Relaxed surfaces of Zr3Al3C (Fd-3m)

Miller indices refer to the conventional cell with roughly a = 12.4 Å. A slab's termination, or an adsorbate's site, needn't be the most stable one. Unless it was free, the lattice is the bulk crystal's, which may come from another functional.

A (111) slab (24 Al, 8 C and 24 Zr atoms), relaxed in r2SCAN with the first 21 atoms held:
56
Lattice="8.7632 0 0 -4.3816 7.5891 0 0 0 27.6626" pbc="T T F"
Al 0 0 11.508
Al 4.382 0 11.508
Al -2.191 3.795 11.508
C 2.191 3.795 11.508
Al 6.572 1.265 12.428
Zr 0.568 2.858 12.866
Zr 3.814 2.858 12.866
Zr 2.191 5.669 12.866
Al 2.191 0.446 13.008
Al -0.709 5.469 13.008
Al 5.091 5.469 13.008
Zr 4.949 0.328 14.655
Zr 8.195 0.328 14.655
Zr 6.572 3.139 14.655
C 0 2.53 15.086
C 4.382 2.53 15.086
Al -2.191 6.324 15.086
C 2.191 6.324 15.086
Zr 2.191 1.92 15.517
Zr 0.568 4.732 15.517
Zr 3.814 4.732 15.517
Zr 0.611 2.882 7.558
Zr 3.771 2.882 7.558
Zr 2.191 5.619 7.558
Al 6.572 1.265 7.684
C 2.191 1.254 7.891
C -0.009 5.065 7.891
C 4.391 5.065 7.891
Zr -2.191 4.437 8.439
Zr -3.825 7.268 8.439
Zr -0.556 7.268 8.439
Al -0.744 2.1 9.932
Al 5.126 2.1 9.932
Al 2.191 7.184 9.932
Zr 2.191 1.905 10.168
Zr 0.554 4.739 10.168
Zr 3.827 4.739 10.168
Al -2.191 6.324 10.57
Al -2.191 4.613 17.175
Al -3.673 7.18 17.175
Al -0.709 7.18 17.175
Zr -0.539 2.218 17.368
Zr 4.921 2.218 17.368
Zr 2.191 6.947 17.368
Al 2.191 3.795 17.705
Al 2.191 1.306 18.6
Al 0.036 5.039 18.6
Al 4.346 5.039 18.6
C 6.572 1.265 18.865
Al -2.191 6.324 19.439
Zr 4.842 0.266 19.859
Zr 8.303 0.266 19.859
Zr 6.572 3.263 19.859
Al 0.782 2.981 20.254
Al 3.6 2.981 20.254
Al 2.191 5.422 20.254

A (211) slab (60 Al, 20 C and 60 Zr atoms), relaxed in r2SCAN with the first 52 atoms held:
140
Lattice="8.7632 0 0 0 21.4654 0 0 0 27.6486" pbc="T T F"
Zr 4.949 1.358 11.622
Zr 8.195 1.358 11.622
Zr 4.949 17.457 11.622
Zr 8.195 17.457 11.622
Al 5.091 8.654 11.704
Al 8.054 8.654 11.704
Al 2.191 15.809 11.74
Zr 2.191 3.147 11.904
Zr 2.191 8.513 11.904
Al 2.191 0 12.559
C 6.572 0 12.559
Al 6.572 6.235 12.559
C 2.191 10.733 12.559
Al 6.572 10.733 12.559
Al 6.572 15.23 12.559
Zr 2.191 12.952 13.215
Zr 2.191 18.319 13.215
Al 2.191 5.656 13.379
Al 5.091 12.811 13.415
Al 8.054 12.811 13.415
Zr 4.949 4.008 13.496
Zr 8.195 4.008 13.496
Zr 4.949 20.107 13.496
Zr 8.195 20.107 13.496
Al 0 7.155 13.824
Al 4.382 7.155 13.824
C 0 17.888 13.824
C 4.382 17.888 13.824
Al 0.709 1.499 14.234
Al 3.672 1.499 14.234
Zr 0.568 10.302 14.152
Zr 3.814 10.302 14.152
Zr 0.568 15.668 14.152
Zr 3.814 15.668 14.152
Al 6.572 8.654 14.27
Zr 6.572 1.358 14.434
Zr 6.572 17.457 14.434
Al 2.191 3.578 15.089
C 6.572 3.578 15.089
Al 2.191 8.075 15.089
C 2.191 14.31 15.089
Al 6.572 14.31 15.089
Al 2.191 20.545 15.089
Zr 6.572 5.797 15.745
Zr 6.572 11.163 15.745
Al 0.709 5.656 15.944
Al 3.672 5.656 15.944
Al 6.572 19.966 15.908
Zr 0.568 12.952 16.026
Zr 3.814 12.952 16.026
Zr 0.568 18.319 16.026
Zr 3.814 18.319 16.026
Al 2.191 13.918 7.482
Al 6.572 20.514 7.602
Al 5.164 5.735 8.261
Al 7.981 5.735 8.261
Zr 2.191 5.876 8.253
Zr 2.191 11.097 8.291
Al 2.191 20.008 8.461
Zr 4.817 12.922 8.569
Zr 8.328 12.922 8.569
Zr 4.844 18.456 8.587
Zr 8.3 18.456 8.587
C 4.428 10.731 8.74
C 8.717 10.731 8.74
Al 4.487 21.438 8.87
Al 8.657 21.438 8.87
Al 0.714 15.678 8.988
Al 3.667 15.678 8.988
Al 6.572 1.555 9.093
Zr 0.525 8.532 9.108
Zr 3.856 8.532 9.108
Zr 0.557 3.185 9.166
Zr 3.824 3.185 9.166
Zr 6.572 10.317 9.473
Zr 6.572 15.597 9.612
C 2.191 4.477 9.91
Al 6.572 7.21 9.944
C 6.572 17.862 9.882
Al 2.191 0.882 9.975
C 2.191 7.278 9.969
Al 2.191 13.353 10.033
Al 2.191 17.816 10.071
Zr 6.572 4.084 10.589
Zr 6.572 20.101 10.71
Al 6.572 12.842 10.817
Al 0.716 19.941 10.9
Al 3.666 19.941 10.9
Zr 0.588 5.816 10.997
Zr 3.794 5.816 10.997
Zr 0.549 11.171 11.014
Zr 3.832 11.171 11.014
C 4.443 3.556 11.288
C 8.702 3.556 11.288
Al 0.013 14.315 11.288
Al 4.369 14.315 11.288
Al 4.427 21.456 16.315
Al 8.718 21.456 16.315
C 4.399 10.735 16.396
C 8.745 10.735 16.396
Zr 4.907 3.104 16.616
Zr 8.238 3.104 16.616
Zr 4.933 8.479 16.642
Zr 8.211 8.479 16.642
Al 5.086 15.822 16.741
Al 8.059 15.822 16.741
Al 2.191 1.451 16.83
Zr 2.191 10.276 16.931
Zr 2.191 15.692 16.935
Al 6.572 17.926 17.535
Al 6.572 0.91 17.619
Al 2.191 7.085 17.712
C 6.572 7.147 17.663
Al 6.572 13.383 17.671
C 2.191 17.944 17.74
Zr 2.191 3.903 18.176
Zr 2.191 20.242 18.182
Zr 4.894 5.827 18.534
Zr 8.251 5.827 18.534
Zr 4.862 11.122 18.526
Zr 8.283 11.122 18.526
Al 2.191 12.789 18.524
Al 5.128 20.042 18.535
Al 8.017 20.042 18.535
C 2.191 0.992 18.848
Al 0.091 14.354 18.779
Al 4.29 14.354 18.779
C 0.034 3.632 18.934
C 4.348 3.632 18.934
Zr 0.192 1.423 19.127
Zr 4.189 1.423 19.127
Zr 0.457 17.363 19.059
Zr 3.925 17.363 19.059
Al 6.572 15.765 19.178
Zr 6.572 3.448 19.308
Al 0.706 8.584 19.344
Al 3.676 8.584 19.344
Zr 6.572 8.454 19.392
Al 2.191 10.615 19.917
Al 2.191 15.337 20.03

A (110) slab (36 Al, 12 C and 36 Zr atoms), relaxed in r2SCAN with the first 28 atoms held:
84
Lattice="8.7632 0 0 0 12.393 0 0 0 26.6634" pbc="T T F"
Al 0 0 11.882
Al 4.382 0 11.882
Zr 6.572 2.352 11.882
Al 0.709 2.597 11.882
Al 3.672 2.597 11.882
Zr 2.191 5.45 11.882
C 0 6.197 11.882
C 4.382 6.197 11.882
Zr 6.572 6.943 11.882
Al 5.091 9.796 11.882
Al 8.054 9.796 11.882
Zr 2.191 10.041 11.882
Al 2.191 0.502 13.363
Al 6.572 11.891 13.363
Zr 4.949 4.647 13.505
Zr 8.195 4.647 13.505
Zr 0.568 7.746 13.505
Zr 3.814 7.746 13.505
Al 2.191 3.098 14.072
C 6.572 3.098 14.072
C 2.191 9.295 14.072
Al 6.572 9.295 14.072
Zr 4.949 1.549 14.64
Zr 8.195 1.549 14.64
Zr 0.568 10.844 14.64
Zr 3.814 10.844 14.64
Al 2.191 5.695 14.782
Al 6.572 6.698 14.782
Al 0.811 3.632 7.432
Al 3.571 3.632 7.432
Al 5.192 8.761 7.432
Al 7.952 8.761 7.432
Zr 2.191 0.754 7.546
Zr 6.572 11.639 7.546
Zr 6.572 3.936 7.626
Al 0 6.197 7.59
Al 4.382 6.197 7.59
Zr 2.191 8.457 7.626
C 0 0 7.701
C 4.382 0 7.701
Al 2.191 5.695 8.95
Al 6.572 6.698 8.95
Zr 4.909 1.568 9.118
Zr 8.236 1.568 9.118
Zr 0.527 10.825 9.118
Zr 3.855 10.825 9.118
C 6.572 3.172 9.613
C 2.191 9.221 9.613
Al 2.191 3.102 9.687
Al 6.572 9.291 9.687
Zr 4.929 4.668 10.268
Zr 8.216 4.668 10.268
Zr 0.547 7.725 10.268
Zr 3.834 7.725 10.268
Al 2.191 0.474 10.39
Al 6.572 11.919 10.39
C 0 0 16.286
C 4.382 0 16.286
Zr 2.191 0.734 16.264
Al 0.726 3.602 16.295
Al 3.655 3.602 16.295
Zr 6.572 3.908 16.254
Al 0 6.197 16.294
Al 4.382 6.197 16.294
Zr 2.191 8.485 16.254
Al 5.108 8.791 16.295
Al 8.037 8.791 16.295
Zr 6.572 11.659 16.264
Zr 4.958 1.57 17.921
Zr 8.187 1.57 17.921
Al 2.191 5.661 17.905
Al 6.572 6.732 17.905
Zr 0.576 10.823 17.921
Zr 3.805 10.823 17.921
Al 2.191 2.994 18.516
Al 6.572 9.399 18.516
C 6.572 3.179 18.551
C 2.191 9.214 18.551
Zr 4.861 4.578 18.805
Zr 8.283 4.578 18.805
Zr 0.48 7.815 18.805
Zr 3.902 7.815 18.805
Al 2.191 0.506 19.118
Al 6.572 11.887 19.118

A (100) slab (24 Al, 8 C and 24 Zr atoms), relaxed in r2SCAN with the first 21 atoms held:
56
Lattice="8.7632 0 0 0 8.7632 0 0 0 26.59" pbc="T T F"
C 0 0 11.344
C 4.382 0 11.344
Al 0 4.382 11.344
Al 4.382 4.382 11.344
Al 6.572 2.9 11.846
Al 6.572 5.863 11.846
Zr 6.572 0 12.091
Zr 0.568 1.623 12.894
Zr 3.814 1.623 12.894
Zr 0.568 7.14 12.894
Zr 3.814 7.14 12.894
Zr 2.191 4.382 13.697
Al 5.091 4.382 13.941
Al 8.054 4.382 13.941
C 2.191 2.191 14.443
Al 6.572 2.191 14.443
C 2.191 6.572 14.443
Al 6.572 6.572 14.443
Al 5.091 0 14.944
Al 8.054 0 14.944
Zr 2.191 0 15.189
Al 0.784 0 7.716
Al 3.598 0 7.716
Zr 6.572 0 7.68
Al 2.191 2.096 8.377
Al 2.191 6.667 8.377
C 6.572 2.048 8.491
C 6.572 6.715 8.491
Al 0.793 4.382 8.761
Al 3.589 4.382 8.761
Zr 6.572 4.382 9.143
Zr 4.852 1.719 9.758
Zr 8.292 1.719 9.758
Zr 4.852 7.044 9.758
Zr 8.292 7.044 9.758
Zr 2.191 0 10.654
Al 2.191 2.924 10.87
Al 2.191 5.839 10.87
Zr 0.552 2.724 16.007
Zr 3.829 2.724 16.007
Zr 0.552 6.039 16.007
Zr 3.829 6.039 16.007
Zr 6.572 4.382 16.678
Al 6.572 1.441 17.097
Al 6.572 7.322 17.097
Al 0.116 0 17.528
Al 4.265 0 17.528
C 4.42 4.382 17.5
C 8.725 4.382 17.5
Al 2.191 1.513 18.214
Zr 2.191 4.382 18.176
Al 2.191 7.25 18.214
Zr 4.916 2.825 18.952
Zr 8.229 2.825 18.952
Zr 4.916 5.938 18.952
Zr 8.229 5.938 18.952

A (311) slab (36 Al, 12 C and 36 Zr atoms), relaxed in r2SCAN with the first 31 atoms held:
84
Lattice="8.7632 0 0 -4.3816 14.5321 0 0 0 27.2953" pbc="T T F"
Al 2.191 6.373 12.144
Zr 0.568 11.082 12.097
Zr 3.814 11.082 12.097
Al 2.191 0.661 12.322
C 6.572 0.661 12.322
Al 0 7.927 12.322
Al 4.382 7.927 12.322
Zr -0.568 4.771 12.547
Zr 4.949 4.771 12.547
Al -2.191 9.48 12.5
Al 2.191 9.053 13.407
Zr -2.191 12.208 13.515
Zr 0.568 14.019 13.481
Zr 3.814 14.019 13.481
Al 0.709 2.428 13.71
Al 3.672 2.428 13.71
Zr 6.572 2.324 13.931
Al 2.191 4.624 14.19
C 6.572 4.624 14.19
C 0 11.89 14.19
C 4.382 11.89 14.19
Zr 6.572 6.924 14.45
Al 0.709 6.819 14.671
Al 3.672 6.819 14.671
Zr -0.568 9.761 14.9
Zr 4.949 9.761 14.9
Zr 2.191 11.572 14.865
Al 2.191 0.195 14.973
Zr -0.568 4.477 15.834
Zr 4.949 4.477 15.834
Al 2.191 14.299 15.881
Al 2.191 13.42 7.614
Zr 0.554 3.187 8.526
Zr 3.828 3.187 8.526
Al 6.572 1.654 8.587
Al -2.191 13.075 8.552
Al 4.485 0.023 8.706
Al 8.66 0.023 8.706
Zr 0.455 11.545 8.939
Zr 3.926 11.545 8.939
Al 2.191 1.146 9.626
Zr 0.589 6.112 9.819
Zr 3.792 6.112 9.819
Zr 6.572 4.184 9.889
Al -0.71 8.943 9.901
Al 5.091 8.943 9.901
C 2.191 11.188 10.292
Zr 2.191 8.878 10.428
C 0.031 3.963 10.451
C 4.35 3.963 10.451
Al -2.191 11.206 10.53
Zr 2.191 13.539 10.738
Al 6.572 6.844 11.018
Al -3.67 13.415 10.955
Al -0.712 13.415 10.955
Zr 4.949 1.813 11.168
Zr 8.195 1.813 11.168
Zr 2.191 3.637 11.218
Al -0.053 1.317 16.005
Al 4.435 1.317 16.005
C -2.191 8.607 16.137
Al 2.191 8.541 16.174
Al 2.191 2.838 16.288
Zr -0.456 12.76 16.34
Zr 4.837 12.76 16.34
Al 6.572 2.466 17.131
Zr 2.191 5.554 17.139
Zr -0.534 7.436 17.216
Zr 4.916 7.436 17.216
Al 0.736 10.288 17.53
Al 3.645 10.288 17.53
Zr -2.191 10.4 17.573
C -2.191 12.642 17.656
Al 2.191 12.505 17.799
Zr 2.191 0.298 18.043
C 0.036 5.346 17.989
C 4.346 5.346 17.989
C 2.191 2.509 18.33
Al 5.168 0.283 18.443
Al 7.976 0.283 18.443
Zr 6.572 5.059 18.484
Zr 0.265 3.175 18.569
Zr 4.117 3.175 18.569
Al 6.572 2.206 19.782

A (331) slab (48 Al, 16 C and 48 Zr atoms), relaxed in r2SCAN with the first 38 atoms held:
112
Lattice="8.7632 0 0 4.3816 19.0989 0 0 0 26.1754" pbc="T T F"
Al 2.191 2.159 11.629
Zr 6.572 8.768 11.594
Al 10.954 14.901 11.67
C 4.382 8.042 11.765
C 8.763 8.042 11.765
C 6.572 17.591 11.765
Al 10.954 17.591 11.765
Al 6.572 1.182 11.86
Zr 2.191 7.315 11.936
Al 6.572 13.924 11.9
Zr 6.572 4.3 12.647
Al 3.672 4.538 12.591
Al 9.473 4.538 12.591
Zr 4.949 16.214 12.673
Zr 8.195 16.214 12.673
Zr 3.814 9.922 12.989
Zr 9.331 9.922 12.989
Al 4.382 2.01 13.186
Al 8.763 2.01 13.186
Al 6.572 11.56 13.186
C 10.954 11.56 13.186
Zr 3.814 13.198 13.384
Zr 9.331 13.198 13.384
Zr 4.949 6.906 13.7
Zr 8.195 6.906 13.7
Zr 6.572 18.82 13.726
Al 9.473 18.582 13.782
Al 12.435 18.582 13.782
Zr 10.954 15.804 14.437
Al 2.191 2.839 14.513
Al 6.572 9.195 14.473
Al 2.191 5.529 14.608
C 6.572 5.529 14.608
C 4.382 15.078 14.608
C 8.763 15.078 14.608
Al 6.572 1.862 14.743
Al 2.191 8.219 14.703
Zr 6.572 14.352 14.779
Al 10.954 16.943 7.461
Al 4.49 6.921 7.676
Al 8.655 6.921 7.676
Zr 4.918 18.362 7.845
Zr 8.226 18.362 7.845
Al 3.562 4.517 8.014
Al 9.583 4.517 8.014
Zr 6.572 4.888 8.162
Zr 3.868 11.983 8.287
Zr 9.277 11.983 8.287
Al 10.954 14.383 8.611
Zr 2.191 1.752 8.747
Al 6.572 10.468 8.84
C 10.954 10.708 8.814
C 4.473 1.035 8.861
C 8.671 1.035 8.861
Al 6.572 7.803 8.85
Al 2.191 6.866 8.956
Al 6.572 13.186 9.1
Zr 6.572 0.224 9.202
C 6.572 18.516 9.188
Al 9.522 16.582 9.668
Al 12.386 16.582 9.668
Zr 3.805 9.197 9.761
Zr 9.34 9.197 9.761
Zr 6.572 16.309 9.882
Zr 4.893 2.828 10.145
Zr 8.252 2.828 10.145
Al 2.191 4.546 10.337
C 6.572 4.504 10.291
Al 4.351 14.057 10.412
Al 8.794 14.057 10.412
Zr 4.946 6.155 10.587
Zr 8.199 6.155 10.587
Al 5.114 11.528 10.902
Al 8.031 11.528 10.902
Zr 10.954 11.908 10.899
Zr 4.967 18.989 10.9
Zr 8.177 18.989 10.9
Zr 4.951 4.146 15.453
Zr 8.194 4.146 15.453
Zr 10.954 11.21 15.478
Al 5.119 11.578 15.465
Al 8.026 11.578 15.465
Al 4.365 9.04 15.946
Al 8.78 9.04 15.946
Zr 4.927 16.93 15.857
Zr 8.218 16.93 15.857
Al 10.954 18.598 15.981
C 6.572 18.601 16.058
Zr 0.53 1.185 16.232
Zr 3.851 1.185 16.232
Zr 6.572 6.865 16.513
Zr 3.797 13.888 16.573
Zr 9.348 13.888 16.573
Al 3.59 6.513 16.714
Al 9.555 6.513 16.714
Zr 2.191 3.736 17.187
Al 6.572 9.944 17.264
Al 10.954 16.33 17.326
C 4.41 3.035 17.443
C 8.735 3.035 17.443
Al 6.572 12.676 17.534
Al 6.572 15.303 17.528
Al 2.191 8.792 17.61
C 10.954 12.444 17.572
Zr 6.572 2.176 17.654
Zr 3.863 11.11 18.071
Zr 9.281 11.11 18.071
Zr 6.572 18.283 18.113
Al 9.621 18.531 18.245
Al 12.287 18.531 18.245
Zr 5.066 4.748 18.501
Zr 8.079 4.748 18.501

A (111) slab (48 Al, 16 C and 48 Zr atoms), relaxed in r2SCAN with the first 36 atoms held:
112
Lattice="8.7632 0 0 0 15.1783 0 0 0 29.3102" pbc="T T F"
Al 2.191 4.614 13.156
Al 0.709 7.18 13.156
Al 3.672 7.18 13.156
Al 6.572 12.203 13.156
Al 5.091 14.769 13.156
Al 8.054 14.769 13.156
Zr 0.568 2.202 13.297
Zr 3.814 2.202 13.297
Zr 6.572 6.98 13.297
Zr 4.949 9.791 13.297
Zr 8.195 9.791 13.297
Zr 2.191 14.569 13.297
Al 6.572 3.795 13.735
Al 2.191 11.384 13.735
C 2.191 1.265 14.655
Al 6.572 1.265 14.655
Al 0 5.059 14.655
Al 4.382 5.059 14.655
Al 2.191 8.854 14.655
C 6.572 8.854 14.655
Al 0 12.649 14.655
Al 4.382 12.649 14.655
Al 2.191 6.324 15.575
Al 6.572 13.913 15.575
Zr 0.568 0.328 16.013
Zr 3.814 0.328 16.013
Zr 2.191 3.139 16.013
Zr 4.949 7.917 16.013
Zr 8.195 7.917 16.013
Zr 6.572 10.728 16.013
Al 5.091 2.939 16.154
Al 8.054 2.939 16.154
Al 6.572 5.505 16.154
Al 0.709 10.528 16.154
Al 3.672 10.528 16.154
Al 2.191 13.094 16.154
Al 2.191 3.582 7.694
Al 4.502 7.721 7.711
Al 8.643 7.721 7.711
Al 2.191 1.191 8.416
Al 6.572 8.968 8.399
Al 0.765 5.494 8.798
Al 3.616 5.494 8.798
Al 6.572 0.306 8.912
Zr 4.895 2.807 8.924
Zr 8.25 2.807 8.924
Zr 6.572 5.735 8.914
Al 2.191 8.02 8.87
Zr 0.52 10.398 8.911
Zr 3.861 10.398 8.911
Zr 2.191 13.345 8.937
Al 5.196 13.077 8.986
Al 7.949 13.077 8.986
C 6.572 3.771 9.979
Zr 0.554 0.314 10.626
Zr 3.828 0.314 10.626
Zr 6.572 10.768 10.637
Zr 2.191 3.141 10.688
Zr 4.944 7.919 10.684
Zr 8.201 7.919 10.684
Al 2.191 6.324 11.044
C 0.02 10.128 11.039
C 4.362 10.128 11.039
C 2.191 13.88 11.05
C 0.05 2.486 11.081
C 4.332 2.486 11.081
C 6.572 6.384 11.053
Al 6.572 13.918 11.098
Zr 6.572 1.945 11.522
Zr 4.971 4.715 11.493
Zr 8.174 4.715 11.493
Zr 2.191 9.494 11.533
Zr 0.56 12.314 11.543
Zr 3.822 12.314 11.543
Zr 6.572 0.649 17.749
Zr 0.586 5.405 17.794
Zr 3.796 5.405 17.794
Zr 2.191 8.16 17.811
Zr 4.949 12.967 17.779
Zr 8.196 12.967 17.779
C 2.191 3.738 18.219
Al 6.572 3.822 18.232
Al 2.191 11.38 18.248
C 4.405 15.163 18.229
C 8.74 15.163 18.229
C 4.43 7.623 18.257
C 8.715 7.623 18.257
C 6.572 11.405 18.285
Zr 6.572 6.956 18.612
Zr 4.933 9.795 18.629
Zr 8.212 9.795 18.629
Zr 0.574 2.203 18.717
Zr 3.807 2.203 18.717
Zr 2.191 14.564 18.724
C 2.191 6.321 19.31
Al 6.572 2.184 20.353
Zr 2.191 4.419 20.364
Al 5.143 4.565 20.429
Al 8.002 4.565 20.429
Zr 0.498 7.258 20.411
Zr 3.884 7.258 20.411
Zr 6.572 11.947 20.438
Al 0.772 12.274 20.381
Al 3.61 12.274 20.381
Zr 4.999 14.964 20.353
Zr 8.146 14.964 20.353
Al 2.191 9.748 20.46
Al 2.191 1.201 20.837
Al 6.572 8.864 20.898
Al 6.572 6.402 21.595
Al 4.497 10.175 21.602
Al 8.648 10.175 21.602
